Relaxed structures from a DFT study of BF3 adsorbed on TiN(111), with a full layer of O in the places of the next N, and H on one O in three

They can include metastable forms and reference structures, such as a clean host or a free molecule. Learned potentials proposed many of the starting structures, and made any amorphous part.

A slab (BF3H4N36O24Ti48), relaxed in rev-vdW-DF2 with the first 48 atoms held:
116
Lattice="10.362 0 0 -5.181 8.9737 0 0 0 27.0378" pbc="T T F"
O 1.727 0 5.007
O 6.908 0 5.007
O -0.863 1.496 5.007
O 4.317 1.496 5.007
O 1.727 2.991 5.007
O 6.908 2.991 5.007
O -0.863 4.487 5.007
O 4.317 4.487 5.007
O -3.454 5.982 5.007
O 1.727 5.982 5.007
O -0.863 7.479 5.007
O 4.317 7.479 5.007
Ti 3.454 0 5.958
Ti 8.635 0 5.958
Ti 0.863 1.496 5.958
Ti 6.045 1.496 5.958
Ti -1.727 2.991 5.958
Ti 3.454 2.991 5.958
Ti 0.863 4.487 5.958
Ti 6.045 4.487 5.958
Ti -1.727 5.982 5.958
Ti 3.454 5.982 5.958
Ti -4.317 7.479 5.958
Ti 0.863 7.479 5.958
N 0 0 7.18
N 5.181 0 7.18
N 2.591 1.496 7.18
N 7.772 1.496 7.18
N 0 2.991 7.18
N 5.181 2.991 7.18
N -2.591 4.487 7.18
N 2.591 4.487 7.18
N 0 5.982 7.18
N 5.181 5.982 7.18
N -2.591 7.479 7.18
N 2.591 7.479 7.18
Ti 1.727 0 8.401
Ti 6.908 0 8.401
Ti -0.863 1.496 8.401
Ti 4.317 1.496 8.401
Ti 1.727 2.991 8.401
Ti 6.908 2.991 8.401
Ti -0.863 4.487 8.401
Ti 4.317 4.487 8.401
Ti -3.454 5.982 8.401
Ti 1.727 5.982 8.401
Ti -0.863 7.479 8.401
Ti 4.317 7.479 8.401
N 0.865 1.5 9.629
N 6.043 1.501 9.629
N -1.722 2.991 9.629
N 3.458 2.993 9.63
N 0.863 4.483 9.629
N 6.041 4.486 9.627
N -1.729 5.985 9.63
N 3.451 5.987 9.631
N -4.314 7.479 9.629
N 0.867 7.476 9.628
N -1.727 8.97 9.628
N 3.451 8.971 9.626
Ti 7.771 1.495 10.842
Ti 5.187 0.002 10.854
Ti 10.357 0.003 10.853
Ti 2.591 1.494 10.855
Ti -0.002 2.99 10.873
Ti 5.186 2.992 10.873
Ti 2.59 4.487 10.858
Ti 7.771 4.48 10.852
Ti 0 5.982 10.854
Ti 5.181 5.983 10.856
Ti -2.589 7.48 10.864
Ti 2.59 7.486 10.876
N -0.859 1.503 12.077
N 4.314 1.506 12.077
N 1.717 2.993 12.092
N 6.897 2.992 12.078
N -0.852 4.482 12.077
N 4.322 4.478 12.092
N -3.449 5.991 12.083
N 1.732 5.988 12.091
N -0.876 7.479 12.084
N 4.309 7.47 12.078
N -3.447 8.962 12.085
N 1.732 8.964 12.078
Ti 8.682 0.03 13.234
Ti 6.049 1.439 13.229
Ti 8.586 3.019 13.232
Ti 3.505 0.064 13.281
Ti 0.904 1.436 13.277
Ti 3.385 2.992 13.293
Ti 0.899 4.549 13.3
Ti 6.078 4.554 13.283
Ti -1.698 5.91 13.273
Ti 3.488 5.923 13.292
Ti 0.791 7.474 13.276
Ti 5.965 7.491 13.275
O 10.356 0.003 14.283
O 2.59 1.485 14.287
O 2.589 4.484 14.292
O 7.768 4.478 14.284
O -0.009 5.982 14.288
O 5.186 5.984 14.287
O 0.005 8.972 14.284
O 7.771 1.494 14.438
O -0.007 2.982 14.385
O 5.188 2.987 14.384
O -2.592 7.476 14.41
O 2.586 7.484 14.385
H -0.244 2.846 15.337
H 5.42 2.847 15.336
H 2.588 7.752 15.338
H -2.595 7.47 15.385
B 7.77 1.494 15.965
F 7.78 0.163 16.419
F 6.613 2.15 16.419
F 8.918 2.167 16.419

A slab (BF3H4N36O24Ti48), relaxed in vdW-DF2 with the first 48 atoms held:
116
Lattice="10.6041 0 0 -5.3021 9.1834 0 0 0 27.6696" pbc="T T F"
O 1.768 0 5.124
O 7.069 0 5.124
O -0.883 1.531 5.124
O 4.418 1.531 5.124
O 1.768 3.061 5.124
O 7.069 3.061 5.124
O -0.883 4.592 5.124
O 4.418 4.592 5.124
O -3.535 6.122 5.124
O 1.768 6.122 5.124
O -0.883 7.653 5.124
O 4.418 7.653 5.124
Ti 3.534 0 6.098
Ti 8.837 0 6.098
Ti 0.883 1.531 6.098
Ti 6.186 1.531 6.098
Ti -1.768 3.061 6.098
Ti 3.534 3.061 6.098
Ti 0.883 4.592 6.098
Ti 6.186 4.592 6.098
Ti -1.768 6.122 6.098
Ti 3.534 6.122 6.098
Ti -4.418 7.653 6.098
Ti 0.883 7.653 6.098
N 0 0 7.348
N 5.302 0 7.348
N 2.651 1.531 7.348
N 7.953 1.531 7.348
N 0 3.061 7.348
N 5.302 3.061 7.348
N -2.651 4.592 7.348
N 2.651 4.592 7.348
N 0 6.122 7.348
N 5.302 6.122 7.348
N -2.651 7.653 7.348
N 2.651 7.653 7.348
Ti 1.768 0 8.597
Ti 7.069 0 8.597
Ti -0.883 1.531 8.597
Ti 4.418 1.531 8.597
Ti 1.768 3.061 8.597
Ti 7.069 3.061 8.597
Ti -0.883 4.592 8.597
Ti 4.418 4.592 8.597
Ti -3.535 6.122 8.597
Ti 1.768 6.122 8.597
Ti -0.883 7.653 8.597
Ti 4.418 7.653 8.597
N 3.532 9.181 9.85
N 0.885 1.536 9.852
N 6.185 1.536 9.852
N -1.762 3.061 9.852
N 3.54 3.063 9.854
N 0.882 4.587 9.853
N 6.181 4.59 9.851
N -1.77 6.126 9.854
N 3.532 6.127 9.854
N -4.414 7.655 9.853
N 0.888 7.65 9.852
N -1.768 9.179 9.852
Ti 5.311 0.002 11.101
Ti 10.598 0.005 11.1
Ti 2.652 1.529 11.1
Ti 7.953 1.531 11.084
Ti -0.003 3.06 11.134
Ti 5.309 3.062 11.134
Ti 2.651 4.592 11.101
Ti 7.951 4.582 11.1
Ti -0.001 6.122 11.099
Ti 5.302 6.124 11.1
Ti -2.648 7.656 11.121
Ti 2.651 7.664 11.136
N -0.883 1.537 12.362
N 4.416 1.539 12.359
N 1.758 3.062 12.372
N 7.062 3.059 12.363
N -0.874 4.588 12.359
N 4.423 4.584 12.372
N -3.53 6.13 12.365
N 1.771 6.128 12.371
N 4.411 7.647 12.36
N -0.895 7.654 12.366
N -3.529 9.174 12.367
N 1.773 9.178 12.363
Ti 8.888 0.041 13.549
Ti 6.197 1.466 13.543
Ti 8.777 3.088 13.546
Ti 3.594 0.076 13.596
Ti 0.933 1.461 13.592
Ti 3.453 3.065 13.603
Ti 0.928 4.666 13.61
Ti 6.225 4.672 13.599
Ti -1.732 6.039 13.586
Ti 3.575 6.052 13.601
Ti 0.798 7.648 13.591
Ti 6.093 7.669 13.589
O -0.001 0.006 14.591
O 2.652 1.522 14.596
O 2.649 4.59 14.6
O 7.946 4.587 14.591
O -0.008 6.121 14.596
O 5.306 6.125 14.596
O 0.004 9.178 14.592
O 0.001 3.058 14.697
O 5.301 3.062 14.696
O -2.652 7.651 14.725
O 2.647 7.651 14.697
O 7.953 1.53 14.758
H -0.191 2.95 15.653
H 5.486 2.948 15.653
H -2.655 7.646 15.696
H 2.649 7.865 15.654
B 7.952 1.53 16.316
F 7.951 0.189 16.761
F 6.79 2.201 16.76
F 9.114 2.201 16.761
